Relaxed structures: Fd-3m La2Sn2O7(100) on P63mc GaN(11-20)

1 cell of La2Sn2O7(100) on 2 of GaN(11-20), with [01-1] along [1-101]; the film is strained by +3.0% and −3.2% in the plane and +0.2% along its normal. The learned potential PET-MAD placed the film on the substrate, for up to three pairs of terminations. DFT then relaxed up to 6 Å on each side of the interface, with the rest of the substrate held and the rest of the film rigid, and the same atoms of each slab alone.

The interface (48 Ga, 14 La, 48 N, 49 O and 14 Sn atoms), relaxed in r2SCAN+rVV10:
173
Lattice="5.1828 5.512 0 -5.1828 5.512 0 0 0 53.76" pbc="T T F"
N 0.658 4.575 7.34
N -1.933 6.446 7.339
N 3.25 6.446 7.339
N 0.658 10.087 7.34
Ga -0.126 0.725 7.567
Ga -2.718 4.783 7.565
Ga 2.465 4.783 7.565
Ga -0.126 6.237 7.567
N 0.642 1.835 8.926
N -1.95 3.675 8.926
Ga -0.001 3.653 8.887
N 3.233 3.675 8.926
N 0.642 7.347 8.926
Ga -2.591 7.369 8.887
Ga 2.592 7.369 8.887
Ga -0.002 9.165 8.887
Ga -0.005 0.911 10.543
Ga -2.597 4.6 10.543
N 0.632 4.583 10.515
Ga 2.586 4.6 10.543
N -1.96 6.439 10.515
Ga -0.005 6.424 10.543
N 3.223 6.439 10.515
N 0.632 10.095 10.515
N 0.639 1.837 12.11
N -1.953 3.675 12.11
Ga 0 3.675 12.11
N 3.23 3.675 12.11
Ga -2.592 7.349 12.11
N 0.639 7.349 12.11
Ga 2.591 7.349 12.11
Ga 0 9.187 12.11
Ga 0 0.919 13.701
Ga -2.592 4.593 13.701
N 0.639 4.593 13.701
Ga 2.591 4.593 13.701
N -1.953 6.431 13.701
Ga 0 6.431 13.701
N 3.23 6.431 13.701
N 0.639 10.105 13.701
N 0.639 1.837 15.292
N -1.953 3.675 15.292
Ga 0 3.675 15.292
N 3.23 3.675 15.292
Ga -2.592 7.349 15.292
N 0.639 7.349 15.292
Ga 2.591 7.349 15.292
Ga 0 9.187 15.292
Ga 0 0.919 16.884
Ga -2.592 4.593 16.884
N 0.639 4.593 16.884
Ga 2.591 4.593 16.884
N -1.953 6.431 16.884
Ga 0 6.431 16.884
N 3.23 6.431 16.884
N 0.639 10.105 16.884
N 0.639 1.837 18.475
N -1.953 3.675 18.475
Ga 0 3.675 18.475
N 3.23 3.675 18.475
Ga -2.592 7.349 18.475
N 0.639 7.349 18.475
Ga 2.591 7.349 18.475
Ga 0 9.187 18.475
N 3.238 6.425 20.049
Ga 0.008 0.918 20.064
Ga -2.595 4.595 20.069
N 0.637 4.601 20.065
Ga 2.593 4.589 20.07
N -1.96 6.431 20.07
Ga -0.012 6.434 20.05
N 0.638 10.105 20.07
N 0.638 1.847 21.641
Ga 0.001 3.676 21.64
Ga 2.582 7.342 21.606
N 0.636 7.356 21.617
N -1.957 3.674 21.678
N 3.224 3.687 21.659
Ga -2.594 7.366 21.665
Ga -0.008 9.195 21.669
Ga -2.613 4.659 23.242
N 3.259 6.398 23.201
Ga -0.03 6.454 23.208
Ga 0.031 0.928 23.268
Ga 2.607 4.546 23.322
N 0.636 4.626 23.265
N -1.961 6.45 23.263
N 0.641 10.129 23.259
Ga 2.534 7.497 24.519
Ga -0.038 3.496 24.643
N 0.707 7.445 24.658
N 0.615 1.818 24.841
N -1.923 3.699 24.848
N 3.215 3.65 24.87
Ga -2.676 7.393 24.884
Ga -0.09 9.259 24.853
O -2.163 6.352 26.393
O 0.624 9.735 26.521
Sn -2.534 4.318 26.793
La 0.182 6.698 26.84
O -0.513 4.301 27.423
O 2.473 7.803 27.475
O -0.848 8.036 28.351
O -2.978 4.956 28.657
O 1.234 5.78 28.77
La -0.124 10.01 29.007
La -2.764 7.291 29.114
Sn -0.256 4.556 29.394
Sn 2.391 7.298 29.399
O -1.421 3.084 30.181
O 1.125 3.601 30.505
O 3.339 5.894 30.5
O -4.169 6.017 30.592
O -1.098 5.963 30.569
O 1.089 8.272 30.564
O -1.521 8.7 31.057
La -2.861 4.609 31.842
La -0.182 1.797 31.943
Sn 2.398 4.561 31.875
Sn -0.242 7.371 31.904
O 1.069 5.976 32.743
O -1.522 3.217 33.222
O 1.533 3.213 33.218
O 3.654 5.477 33.226
O -1.519 6.474 33.226
O 0.605 8.737 33.217
O -4.116 5.974 33.701
La -0.228 4.598 34.562
Sn -2.82 7.352 34.563
La 2.365 7.353 34.563
Sn -0.227 10.108 34.563
O -1.522 8.729 35.424
O 1.062 2.72 35.9
O -1.987 5.98 35.908
O 1.068 5.974 35.904
O 4.123 5.967 35.908
O 1.074 9.229 35.901
O -1.522 3.22 36.382
Sn -0.228 1.841 37.245
Sn -2.819 4.597 37.245
La 2.365 4.596 37.244
La -0.228 7.352 37.244
O -4.114 5.976 38.107
O 0.605 3.225 38.581
O -1.529 5.477 38.59
O 3.664 6.474 38.59
O -1.522 8.729 38.587
O 1.533 8.725 38.582
O 1.067 5.974 39.065
Sn -0.245 4.589 39.941
Sn 2.396 7.386 39.879
La -0.19 10.124 39.91
La -2.854 7.333 39.971
O -1.516 3.224 40.745
O 3.228 6.014 41.192
O 1.08 8.268 41.178
O -4.107 5.923 41.268
O 1.01 3.704 41.387
O -1.095 5.963 41.363
O -1.63 8.654 41.752
Sn 2.355 4.735 42.467
Sn -0.144 7.381 42.481
La -0.283 1.687 42.803
La -2.828 4.431 42.756
O 0.986 5.949 43.419
O 3.651 5.271 43.837
O 0.421 8.652 43.883
O -1.764 2.868 44.001
O -4.003 5.916 44.15
Sn -0.041 10.269 45.33
La 2.17 7.209 45.521
O 3.952 5.961 46.323
O 1.073 9.042 46.372

The strained slab of Fd-3m La2Sn2O7(100) alone (14 La, 49 O and 14 Sn atoms), relaxed in r2SCAN+rVV10:
77
Lattice="5.1828 5.512 0 -5.1828 5.512 0 0 0 34.56" pbc="T T F"
O 1.01 9.082 6.822
O -1.849 6.025 6.867
La -0.056 7.233 7.702
Sn -3.031 4.794 7.838
O -4.236 5.944 9.032
O -1.322 8.438 9.187
O -1.522 5.291 9.329
O 1.713 8.667 9.283
O 1.124 5.985 9.788
La -2.784 7.226 10.381
La -0.228 9.981 10.431
Sn -0.243 4.76 10.713
Sn 2.272 7.413 10.7
O -1.423 3.163 11.433
O 1.107 3.735 11.797
O 3.221 5.993 11.819
O -4.135 5.948 11.911
O -1.102 6.045 11.986
O 1.044 8.293 11.997
O -1.542 8.764 12.428
La -0.203 1.85 13.209
Sn 2.369 4.616 13.236
La -2.871 4.647 13.279
Sn -0.273 7.419 13.301
O 1.056 6.006 14.111
O -1.534 3.247 14.591
O 1.52 3.243 14.586
O 3.641 5.507 14.594
O -1.532 6.504 14.595
O 0.592 8.767 14.585
O -4.129 6.004 15.069
La -0.24 4.628 15.931
Sn -2.833 7.382 15.932
La 2.352 7.383 15.931
Sn -0.24 10.138 15.932
O -1.536 8.759 16.792
O 1.049 2.75 17.268
O -2 6.01 17.277
O 1.055 6.004 17.272
O 4.111 5.997 17.277
O 1.061 9.259 17.269
O -1.535 3.25 17.75
Sn -0.241 1.871 18.613
Sn -2.833 4.627 18.613
La 2.352 4.625 18.613
La -0.241 7.382 18.612
O -4.127 6.006 19.476
O 0.592 3.255 19.949
O -1.542 5.507 19.959
O 3.651 6.504 19.959
O -1.535 8.759 19.955
O 1.52 8.755 19.95
O 1.054 6.004 20.433
Sn 2.383 7.416 21.247
Sn -0.258 4.619 21.31
La -2.867 7.363 21.339
La -0.203 10.154 21.279
O -1.529 3.254 22.114
O 1.067 8.298 22.546
O -4.12 5.953 22.636
O 3.215 6.044 22.56
O -1.108 5.993 22.731
O 0.997 3.734 22.755
O -1.643 8.684 23.12
Sn 2.342 4.765 23.836
Sn -0.156 7.411 23.849
La -2.841 4.461 24.124
La -0.296 1.717 24.171
O 0.973 5.978 24.787
O 3.638 5.301 25.206
O 0.408 8.682 25.252
O -1.777 2.898 25.37
O -4.016 5.946 25.518
Sn -0.054 10.299 26.698
La 2.157 7.239 26.89
O 3.939 5.99 27.692
O 1.06 9.072 27.741

The strained slab of Fd-3m La2Sn2O7(100) alone (14 La, 49 O and 14 Sn atoms), relaxed in r2SCAN+rVV10:
77
Lattice="5.1828 5.512 0 -5.1828 5.512 0 0 0 32" pbc="T T F"
La -0.445 5.573 6.918
O 2.533 5.151 7.435
O -0.001 2.287 7.534
Sn 4.12 6.21 7.491
O -1.886 7.011 7.746
O 0.233 10.32 7.776
O -2.015 4.217 7.999
O 0.804 7.167 8.062
O 0.443 4.577 8.773
La -0.771 8.562 9.077
La -3.279 5.844 9.164
Sn -0.828 3.219 9.318
Sn 1.715 5.894 9.372
O 3.493 6.859 9.5
O 0.444 2.278 10.632
O 2.651 4.525 10.602
O 0.483 10.007 10.611
O -1.701 4.426 10.736
O 0.654 6.843 10.793
O -2.076 7.259 11.081
Sn 1.794 3.142 11.944
La 4.401 5.884 11.919
Sn -0.803 5.915 11.986
La 1.694 8.757 12.084
O 0.482 4.539 12.826
O 0.947 1.776 13.301
O 3.068 4.04 13.309
O -2.105 5.037 13.31
O 0.019 7.3 13.3
O 3.075 7.293 13.306
O 0.481 10.049 13.784
La -0.814 3.161 14.646
Sn -3.406 5.915 14.647
La 1.779 5.916 14.646
Sn -0.813 8.671 14.647
O -2.108 7.292 15.507
O 0.476 1.283 15.983
O -2.573 4.543 15.992
O 0.482 4.537 15.987
O 3.538 4.531 15.992
O 0.488 7.792 15.984
O 3.075 7.296 16.465
La 1.779 3.159 17.328
La -0.814 5.915 17.327
Sn 4.368 5.916 17.328
Sn 1.777 8.672 17.328
O 0.482 10.051 18.191
O 0.019 1.788 18.664
O -2.115 4.04 18.674
O 3.078 5.037 18.674
O -2.108 7.293 18.67
O 0.947 7.288 18.665
O 0.481 4.537 19.148
Sn -0.835 3.158 20.037
Sn 1.8 5.927 20.013
La -3.447 5.904 20.07
La -0.764 8.68 20.053
O 3.078 7.291 20.906
O 0.519 2.267 21.293
O 2.656 4.524 21.27
O -1.701 4.571 21.298
O 0.461 6.816 21.264
O 0.488 10.024 21.476
O -2.1 7.312 21.787
Sn 1.807 3.184 22.605
Sn -0.821 5.925 22.58
La 4.284 5.901 22.881
La 1.729 8.62 23.016
O 0.415 4.485 23.239
O 0.989 1.883 24.002
O 2.913 4.207 23.977
O -2.021 5.08 24.043
O 0.116 7.075 23.987
O 2.854 7.034 24.278
O 0.438 10.093 24.528
La 1.413 5.532 25.037
Sn -3.45 5.936 25.082

The interface (48 Ga, 14 La, 48 N, 49 O and 14 Sn atoms), relaxed in r2SCAN+rVV10:
173
Lattice="5.1828 5.512 0 -5.1828 5.512 0 0 0 53.76" pbc="T T F"
N 0.658 4.575 7.2
N -1.933 6.446 7.199
N 3.25 6.446 7.199
N 0.658 10.087 7.2
Ga -0.126 0.725 7.427
Ga -2.718 4.783 7.425
Ga 2.465 4.783 7.425
Ga -0.126 6.237 7.427
Ga -0.001 3.653 8.747
Ga -2.591 7.369 8.748
Ga 2.592 7.369 8.748
Ga -0.002 9.165 8.747
N 0.642 1.835 8.786
N -1.95 3.675 8.786
N 3.233 3.675 8.786
N 0.642 7.347 8.786
Ga -0.005 0.911 10.403
Ga -2.597 4.6 10.403
N 0.632 4.583 10.375
Ga 2.586 4.6 10.403
N -1.96 6.439 10.376
Ga -0.005 6.424 10.403
N 3.223 6.439 10.376
N 0.632 10.095 10.375
N 0.639 1.837 11.97
N -1.953 3.675 11.97
Ga 0 3.675 11.97
N 3.23 3.675 11.97
Ga -2.592 7.349 11.97
N 0.639 7.349 11.97
Ga 2.591 7.349 11.97
Ga 0 9.187 11.97
Ga 0 0.919 13.561
Ga -2.592 4.593 13.561
N 0.639 4.593 13.561
Ga 2.591 4.593 13.561
N -1.953 6.431 13.561
Ga 0 6.431 13.561
N 3.23 6.431 13.561
N 0.639 10.105 13.561
N 0.639 1.837 15.152
N -1.953 3.675 15.152
Ga 0 3.675 15.152
N 3.23 3.675 15.152
Ga -2.592 7.349 15.152
N 0.639 7.349 15.152
Ga 2.591 7.349 15.152
Ga 0 9.187 15.152
Ga 0 0.919 16.744
Ga -2.592 4.593 16.744
N 0.639 4.593 16.744
Ga 2.591 4.593 16.744
N -1.953 6.431 16.744
Ga 0 6.431 16.744
N 3.23 6.431 16.744
N 0.639 10.105 16.744
N 0.639 1.837 18.335
N -1.953 3.675 18.335
Ga 0 3.675 18.335
N 3.23 3.675 18.335
Ga -2.592 7.349 18.335
N 0.639 7.349 18.335
Ga 2.591 7.349 18.335
Ga 0 9.187 18.335
Ga 0.006 0.916 19.923
Ga -2.593 4.589 19.941
N 0.638 4.596 19.919
Ga 2.591 4.592 19.924
N -1.953 6.425 19.926
Ga -0.002 6.43 19.918
N 3.236 6.43 19.921
N 0.642 10.106 19.909
N 0.641 1.846 21.503
Ga -0.003 3.677 21.494
N 3.222 3.681 21.509
N 0.633 7.344 21.492
Ga -2.593 7.355 21.498
Ga 2.582 7.36 21.484
Ga -0.003 9.184 21.497
N -1.956 3.688 21.565
Ga 0.033 0.899 23.111
N 0.647 4.626 23.094
Ga 2.619 4.609 23.14
N -1.962 6.429 23.141
N 3.264 6.439 23.095
Ga -0.012 6.452 23.127
N 0.628 10.105 23.054
Ga -2.64 4.622 23.183
Ga 2.427 7.482 24.438
Ga -0.061 3.581 24.493
Ga -2.664 7.592 24.5
N 0.641 7.36 24.631
N 0.671 1.885 24.659
N 3.255 3.747 24.706
Ga -0.05 9.117 24.677
N -1.911 3.645 24.819
O -4.282 4.677 25.816
Sn -2.69 4.154 26.907
La -0.242 0.936 26.961
O -1.149 5.178 27.564
O 2.874 7.85 27.667
O 0.991 2.5 27.93
O -0.545 8.327 28.202
O -3.797 5.153 28.292
O 3.733 5.565 28.773
La -2.249 7.108 29.003
La 0.168 4.14 29.346
Sn -0.011 9.722 29.512
Sn 2.622 7.04 29.562
O 1.364 8.379 30.377
O -1.189 2.475 30.639
O -1.243 5.615 30.609
O 1.689 5.624 30.665
O -1.295 8.85 30.822
O -4.429 5.564 30.851
O 1.305 2.911 31.237
La -2.599 4.354 32.041
Sn 0.031 1.529 32.077
Sn 2.588 4.252 32.102
La -0.064 7.018 32.081
O 3.884 5.656 32.932
O -0.835 2.905 33.406
O 1.298 5.157 33.415
O -3.895 6.154 33.415
O -1.764 8.405 33.407
O 1.291 8.409 33.412
O -1.298 5.654 33.89
Sn -0.003 4.276 34.753
Sn -2.593 7.031 34.753
La 2.587 7.032 34.752
La -0.003 9.79 34.751
O 1.292 2.896 35.613
O -1.304 3.397 36.09
O 0.829 5.647 36.098
O -3.427 5.66 36.097
O 3.884 5.654 36.093
O -1.293 7.912 36.089
O 1.291 8.412 36.571
La -0.003 1.52 37.433
Sn -2.594 4.277 37.434
La 2.588 4.275 37.434
Sn -0.002 7.033 37.434
O -1.299 5.656 38.296
O -1.764 2.893 38.771
O 1.291 2.897 38.776
O -3.885 5.157 38.779
O 1.288 6.154 38.78
O -0.836 8.417 38.77
O 3.885 5.654 39.254
La -2.541 7.012 40.113
Sn 2.562 7.038 40.102
Sn 0 9.766 40.082
La 0.001 4.353 40.162
O 1.287 8.418 40.929
O 1.865 5.534 41.298
O -1.285 8.834 41.365
O -1.408 2.469 41.555
O -4.331 5.608 41.566
O -1.371 5.613 41.57
O 1.225 2.858 41.855
Sn -0.06 1.533 42.679
Sn 2.637 4.221 42.661
La -2.793 4.088 42.844
La -0.377 7.108 43.205
O 3.99 5.608 43.519
O 1.282 5.178 43.854
O -2.021 8.374 44.009
O 1.608 7.941 44.299
O -1.451 5.169 44.491
O -0.346 2.376 44.573
Sn 0.134 4.22 45.167
La 2.72 6.392 45.35
O 1.196 5.039 46.558

The strained slab of Fd-3m La2Sn2O7(100) alone (14 La, 49 O and 14 Sn atoms), relaxed in r2SCAN+rVV10:
77
Lattice="5.1828 5.512 0 -5.1828 5.512 0 0 0 34.56" pbc="T T F"
O -3.8 5.014 6.809
La -0.151 0.875 8.018
Sn -2.75 4.203 8.204
O 2.91 7.881 8.814
O -1.167 5.151 8.877
O 0.972 2.436 9.072
O -0.574 8.367 9.359
O -3.885 5.162 9.52
O 3.772 5.611 9.86
La -2.232 7.094 10.155
La 0.159 4.083 10.536
Sn 2.626 7.03 10.7
Sn -0.065 9.725 10.713
O 1.342 8.355 11.52
O -1.213 2.448 11.828
O -1.249 5.6 11.801
O 1.714 5.595 11.81
O -1.335 8.824 11.997
O -4.477 5.524 12.074
O 1.277 2.893 12.444
La -2.619 4.338 13.22
Sn 0.006 1.513 13.273
Sn 2.567 4.235 13.291
La -0.072 6.996 13.258
O 3.863 5.641 14.118
O -0.856 2.89 14.592
O 1.278 5.142 14.601
O -3.915 6.139 14.602
O -1.784 8.39 14.593
O 1.271 8.395 14.598
O -1.318 5.639 15.076
Sn -0.024 4.261 15.939
Sn -2.613 7.017 15.939
La 2.567 7.018 15.938
La -0.023 9.775 15.938
O 1.272 2.882 16.799
O -1.325 3.382 17.276
O -3.447 5.645 17.284
O 0.808 5.633 17.284
O 3.864 5.639 17.279
O -1.313 7.897 17.275
O 1.271 8.398 17.757
La -0.023 1.505 18.619
Sn -2.614 4.262 18.62
La 2.567 4.261 18.62
Sn -0.023 7.018 18.62
O -1.319 5.641 19.482
O -1.784 2.878 19.957
O 1.271 2.882 19.962
O -3.905 5.142 19.965
O 1.268 6.139 19.966
O -0.856 8.402 19.956
O 3.865 5.639 20.44
La -0.019 4.339 21.348
La -2.561 6.997 21.299
Sn 2.542 7.024 21.288
Sn -0.02 9.751 21.268
O 1.267 8.403 22.115
O 1.845 5.519 22.484
O -1.305 8.819 22.552
O -1.428 2.454 22.741
O -4.351 5.593 22.752
O -1.392 5.598 22.756
O 1.205 2.843 23.041
Sn 2.617 4.206 23.847
Sn -0.081 1.518 23.865
La -2.813 4.074 24.03
La -0.397 7.093 24.391
O 3.97 5.593 24.705
O 1.261 5.163 25.04
O -2.041 8.359 25.196
O 1.588 7.926 25.485
O -1.472 5.154 25.677
O -0.366 2.362 25.759
Sn 0.114 4.205 26.353
La 2.7 6.377 26.537
O 1.175 5.024 27.744
